Relaxed surfaces of MgNi2O3 (Immm)

Miller indices refer to the conventional cell with roughly a = 3.0 Å, b = 4.2 Å, c = 8.8 Å. A slab's termination, or an adsorbate's site, needn't be the most stable one. Unless it was free, the lattice is the bulk crystal's, which may come from another functional.

A (010) slab (10 Mg, 20 Ni and 30 O atoms), relaxed in r2SCAN:
60
Lattice="2.9646 0 0 0 17.6311 0 0 0 22.6761" pbc="T T F"
O 1.482 1.468 7.156
Ni 0 2.937 7.189
O 1.482 4.404 7.185
Ni 0 5.872 7.194
O 1.482 7.337 7.151
Mg 0 8.811 7.216
O 1.482 10.284 7.156
Ni 0 11.753 7.189
O 1.482 13.22 7.185
Ni 0 14.687 7.194
O 1.482 16.153 7.151
Mg 0 17.627 7.216
Ni 1.482 1.467 9.242
Mg 1.482 4.398 9.25
Ni 1.482 7.33 9.235
Ni 1.482 10.283 9.242
Mg 1.482 13.214 9.25
Ni 1.482 16.145 9.235
O 0 2.93 9.251
O 0 5.865 9.259
O 0 8.806 9.267
O 0 11.746 9.251
O 0 14.68 9.259
O 0 17.621 9.267
O 1.482 1.463 11.341
Ni 0 2.916 11.336
O 1.482 4.396 11.338
Ni 0 5.875 11.34
O 1.482 7.328 11.335
Mg 0 8.803 11.338
O 1.482 10.278 11.341
Ni 0 11.732 11.336
O 1.482 13.211 11.338
Ni 0 14.691 11.34
O 1.482 16.144 11.335
Mg 0 17.619 11.338
Ni 1.482 1.461 13.441
O 0 2.927 13.417
Mg 1.482 4.393 13.426
O 0 5.861 13.425
Ni 1.482 7.324 13.434
O 0 8.801 13.409
Ni 1.482 10.277 13.441
O 0 11.742 13.417
Mg 1.482 13.209 13.426
O 0 14.676 13.425
Ni 1.482 16.14 13.434
O 0 17.617 13.409
O 1.482 1.454 15.525
Ni 0 2.92 15.482
O 1.482 4.387 15.491
Ni 0 5.854 15.487
O 1.482 7.323 15.52
Mg 0 8.796 15.46
O 1.482 10.269 15.525
Ni 0 11.735 15.482
O 1.482 13.203 15.491
Ni 0 14.669 15.487
O 1.482 16.139 15.52
Mg 0 17.611 15.46

A (103) slab (10 Mg, 20 Ni and 30 O atoms), relaxed in r2SCAN:
60
Lattice="6.598 0 0 2.6337 7.9238 0 0 0 22.6768" pbc="T T F"
O 6.59 0.003 7.17
Mg 4.604 0.664 7.19
O 2.613 1.325 7.171
Ni 7.255 1.985 7.204
O 5.257 2.646 7.155
Ni 3.269 3.308 7.198
O 7.907 3.965 7.17
Mg 5.921 4.626 7.19
O 3.929 5.287 7.171
Ni 8.571 5.946 7.204
O 6.574 6.608 7.155
Ni 4.586 7.27 7.198
Ni 6.555 0.008 9.242
Mg 2.606 1.327 9.246
O 7.219 1.983 9.25
Ni 5.244 2.649 9.241
Ni 7.872 3.969 9.242
Mg 3.923 5.289 9.246
O 8.536 5.945 9.25
Ni 6.561 6.611 9.241
O 4.583 0.67 9.261
O 3.258 3.31 9.256
O 5.9 4.632 9.261
O 4.574 7.272 9.256
O 6.544 0.011 11.338
Ni 4.559 0.672 11.334
O 2.583 1.335 11.337
Mg 7.202 1.992 11.338
O 5.223 2.649 11.34
Ni 3.247 3.313 11.343
O 7.86 3.973 11.338
Ni 5.876 4.633 11.334
O 3.9 5.297 11.337
Mg 8.519 5.954 11.338
O 6.54 6.611 11.34
Ni 4.564 7.275 11.343
Ni 6.532 0.015 13.435
O 4.548 0.675 13.42
Ni 2.562 1.336 13.436
O 7.185 2.001 13.427
Mg 5.2 2.658 13.431
O 3.223 3.314 13.416
Ni 7.849 3.977 13.435
O 5.865 4.637 13.42
Ni 3.879 5.298 13.436
O 8.502 5.963 13.427
Mg 6.517 6.62 13.431
O 4.539 7.276 13.416
O 6.497 0.02 15.507
Ni 4.537 0.676 15.479
O 2.549 1.338 15.522
Ni 7.149 2 15.473
O 5.193 2.659 15.506
Mg 3.202 3.321 15.487
O 7.814 3.982 15.507
Ni 5.853 4.638 15.479
O 3.866 5.3 15.522
Ni 8.466 5.962 15.473
O 6.51 6.621 15.506
Mg 4.519 7.283 15.487
